Relaxed surfaces of CrNaV4O12 (P-1)

Miller indices refer to the conventional cell with roughly a = 5.0 Å, b = 7.1 Å, c = 6.8 Å, alpha = 90.0°, beta = 111.0°, gamma = 69.3°. A slab's termination, or an adsorbate's site, needn't be the most stable one. Unless it was free, the lattice is the bulk crystal's, which may come from another functional.

A (010) slab with O2H added as an adsorbate (8 Cr, 1 H, 8 Na, 98 O and 32 V atoms, net moment 1 μB), relaxed in r2SCAN+U with the first 46 atoms held:
147
Lattice="9.9278 0 0 -0.0522 12.6515 0 0 0 27.7253" pbc="T T F"
O 3.522 9.703 5.495
O 6.155 2.925 5.568
O 0.738 2.678 5.706
O 8.032 9.493 5.737
Na 6.624 7.646 6.232
Na 9.23 0.866 6.441
V 4.081 9.681 6.983
V 1.477 3.012 7.101
V 6.549 3.06 7.098
V 8.971 9.599 7.051
O 0.265 10.922 7.217
O 2.588 4.441 7.258
O 7.629 4.503 7.339
O 5.353 10.898 7.294
O 4.614 8.105 7.436
O 9.32 8.031 7.58
O 7.232 1.592 7.679
O 1.975 1.537 7.771
O 5.227 3.541 8.155
O 0.26 3.588 8.218
O 3.075 10.287 8.309
O 1.584 6.84 8.416
O 6.626 6.867 8.424
O 8.113 10.276 8.43
O 4.136 0.306 8.7
O 9.142 0.275 8.738
V 2.482 5.471 8.691
V 7.488 5.471 8.792
V -0.018 11.495 8.946
V 4.962 11.58 8.917
O 4.041 5.921 9.119
O 9.029 5.884 9.297
Cr 0.05 7.59 9.349
Cr 5.021 7.603 9.29
O 0.93 9.347 9.514
O 1.506 11.976 9.495
O 6.478 12.061 9.482
Cr 2.534 1.057 9.553
Cr 7.533 1.091 9.56
O 5.948 9.314 9.584
O 3.454 2.731 9.815
O 8.431 2.767 9.866
V 5.002 3.315 9.927
V 0.059 3.33 9.985
V 2.515 9.801 9.994
V 7.493 9.776 10.118
O 1.685 4.787 10.132
O 6.602 4.766 10.121
O 3.381 8.398 10.151
O 0.966 1.975 10.323
O 5.939 1.99 10.292
O 8.366 8.379 10.281
O 4.116 10.991 10.451
O 9.072 11.006 10.518
O 0.713 7.042 11.142
O 5.579 6.992 11.11
O 3.108 0.535 11.378
O 8.059 0.555 11.395
O 4.752 4.246 11.544
O 9.772 4.245 11.575
O 2.196 10.33 11.756
O 7.156 10.351 11.824
V 1.288 5.64 11.86
V 6.227 5.641 11.877
V 3.768 11.834 12.077
V 8.707 11.868 12.144
O 7.763 6.079 12.28
O 2.819 6.036 12.363
Na 1.284 1.692 12.579
Na 6.277 1.685 12.647
O 7.232 3.689 12.581
Na 3.806 7.973 12.639
Na 8.807 7.973 12.618
O 5.239 12.343 12.601
O 0.258 12.367 12.631
O 2.301 3.646 12.653
O 4.714 9.952 12.94
O 9.683 9.959 12.946
V 8.716 4.144 13.126
V 3.768 4.2 13.124
V 1.301 10.342 13.376
V 6.228 10.398 13.428
O 0.326 5.677 13.46
O 5.347 5.683 13.505
O 2.774 11.739 13.661
O 7.678 11.799 13.711
O 9.37 2.749 13.812
O 4.522 2.89 13.875
O 1.906 8.959 14.116
O 6.855 9.033 14.181
O 8.351 4.969 14.728
O 1.631 1.385 14.836
O 3.384 5.038 14.8
O 6.622 1.392 14.998
O 9.055 7.676 14.967
O 4.113 7.543 15.129
O 0.933 11.251 15.075
O 5.821 11.266 15.149
V 2.591 0.076 15.198
V 9.83 6.216 15.207
O 4.12 0.69 15.316
V 5.074 6.189 15.299
V 7.508 0.03 15.354
O 9.092 0.535 15.458
Cr 0.043 2.237 15.627
Cr 5.028 2.352 15.698
O 0.941 3.98 15.687
O 6.606 6.778 15.727
O 6.019 4.076 15.785
O 1.482 6.625 15.761
Cr 2.475 8.341 15.933
Cr 7.542 8.474 15.97
O 8.449 10.21 16.016
O 3.494 9.995 16.064
V 2.456 4.465 16.221
V 7.607 4.41 16.393
O 8.384 2.968 16.487
O 3.356 3.077 16.466
V 5.017 10.499 16.52
V 0.085 10.63 16.472
O 9.041 5.774 16.81
O 0.918 9.211 16.781
O 6.006 9.171 16.816
O 4.563 5.768 17.021
O 2.343 12.445 16.963
O 7.232 12.476 17.129
O 0.647 1.824 17.42
O 8.3 8.023 17.477
O 5.3 1.8 17.568
O 2.861 7.864 17.802
O 2.208 5.035 17.92
O 4.828 11.531 17.913
O 0.024 11.585 17.96
V 1.193 0.377 18.091
O 7.256 4.878 18.087
V 5.954 0.324 18.168
V 3.437 6.305 18.254
V 8.132 6.409 18.452
Na 3.352 2.603 18.788
Na 0.781 8.223 18.813
O 6.836 7.46 19.269
O 9.41 6.439 19.439
O 1.933 0.729 19.483
O 6.337 0.482 19.699
O 3.893 6.216 19.779
O 6.864 6.367 20.191
H 7.38 6.726 20.935

A (010) slab (8 Cr, 8 Na, 96 O and 32 V atoms), relaxed in r2SCAN+U with the first 46 atoms held:
144
Lattice="9.9278 0 0 -0.0522 12.6515 0 0 0 27.7253" pbc="T T F"
O 3.522 9.703 5.495
O 6.155 2.925 5.568
O 0.738 2.678 5.706
O 8.032 9.493 5.737
Na 6.624 7.646 6.232
Na 9.23 0.866 6.441
V 4.081 9.681 6.983
V 1.477 3.012 7.101
V 6.549 3.06 7.098
V 8.971 9.599 7.051
O 0.265 10.922 7.217
O 2.588 4.441 7.258
O 7.629 4.503 7.339
O 5.353 10.898 7.294
O 4.614 8.105 7.436
O 9.32 8.031 7.58
O 7.232 1.592 7.679
O 1.975 1.537 7.771
O 5.227 3.541 8.155
O 0.26 3.588 8.218
O 3.075 10.287 8.309
O 1.584 6.84 8.416
O 6.626 6.867 8.424
O 8.113 10.276 8.43
O 4.136 0.306 8.7
O 9.142 0.275 8.738
V 2.482 5.471 8.691
V 7.488 5.471 8.792
V -0.018 11.495 8.946
V 4.962 11.58 8.917
O 4.041 5.921 9.119
O 9.029 5.884 9.297
Cr 0.05 7.59 9.349
Cr 5.021 7.603 9.29
O 0.93 9.347 9.514
O 1.506 11.976 9.495
O 6.478 12.061 9.482
Cr 2.534 1.057 9.553
Cr 7.533 1.091 9.56
O 5.948 9.314 9.584
O 3.454 2.731 9.815
O 8.431 2.767 9.866
V 5.002 3.315 9.927
V 0.059 3.33 9.985
V 2.515 9.801 9.994
V 7.493 9.776 10.118
O 1.686 4.778 10.13
O 6.608 4.764 10.123
O 3.382 8.397 10.149
O 0.966 1.977 10.326
O 5.94 1.99 10.292
O 8.368 8.378 10.285
O 4.111 10.995 10.452
O 9.076 11.006 10.517
O 0.723 7.038 11.133
O 5.591 6.996 11.108
O 3.097 0.531 11.375
O 8.062 0.556 11.395
O 4.765 4.241 11.542
O 9.77 4.241 11.582
V 1.312 5.633 11.827
O 2.19 10.317 11.76
O 7.156 10.363 11.816
V 6.233 5.641 11.865
V 3.762 11.835 12.086
V 8.705 11.865 12.145
O 2.832 6.036 12.339
O 7.768 6.071 12.292
Na 1.286 1.688 12.6
Na 6.294 1.677 12.646
O 2.313 3.638 12.645
O 7.241 3.683 12.601
Na 3.771 8.005 12.619
Na 8.762 7.993 12.639
O 0.256 12.361 12.641
O 5.224 12.36 12.609
O 4.708 9.968 12.93
O 9.676 9.96 12.952
V 3.786 4.171 13.125
V 8.717 4.158 13.139
O 0.355 5.675 13.447
V 1.293 10.347 13.383
V 6.223 10.397 13.436
O 5.346 5.672 13.484
O 2.75 11.746 13.664
O 7.683 11.795 13.715
O 9.375 2.777 13.843
O 4.526 2.856 13.872
O 1.898 8.97 14.132
O 6.842 9.012 14.145
O 3.415 5.026 14.773
O 8.368 4.996 14.762
O 1.619 1.378 14.871
O 6.618 1.379 15.007
O 9.105 7.635 15.006
O 4.127 7.599 15.084
O 0.922 11.237 15.106
V 2.57 0.059 15.224
V 0.012 6.212 15.153
V 5.034 6.218 15.247
O 5.837 11.246 15.154
O 4.108 0.656 15.33
V 7.514 0.024 15.364
O 9.084 0.568 15.468
Cr 0.043 2.264 15.661
Cr 5.024 2.308 15.71
O 1.01 3.981 15.674
O 1.58 6.631 15.716
O 6.594 6.717 15.7
O 6.028 4.013 15.815
Cr 7.501 8.446 15.929
Cr 2.485 8.373 15.954
O 8.444 10.176 16.036
O 3.469 10.035 16.08
V 2.51 4.474 16.243
V 7.569 4.464 16.382
O 3.38 3.074 16.49
V 5.016 10.493 16.536
V 0.072 10.593 16.497
O 8.396 3.054 16.554
O 9.32 5.702 16.844
O 0.906 9.173 16.827
O 4.476 5.748 16.94
O 5.944 9.151 16.85
O 2.331 12.455 16.995
O 7.244 12.462 17.133
O 0.631 1.829 17.447
O 5.3 1.774 17.577
O 8.163 7.981 17.684
O 2.882 7.883 17.826
O 2.203 5.034 17.943
O 4.842 11.523 17.942
O 7.208 5.148 18.034
O 0.01 11.565 17.971
V 1.164 0.369 18.112
V 5.969 0.304 18.185
V 3.437 6.308 18.245
V 8.475 6.404 18.226
Na 3.354 2.558 18.824
Na 0.846 8.361 19.011
O 1.896 0.706 19.509
O 9.412 6.516 19.541
O 6.356 0.478 19.713
O 4.007 6.215 19.73
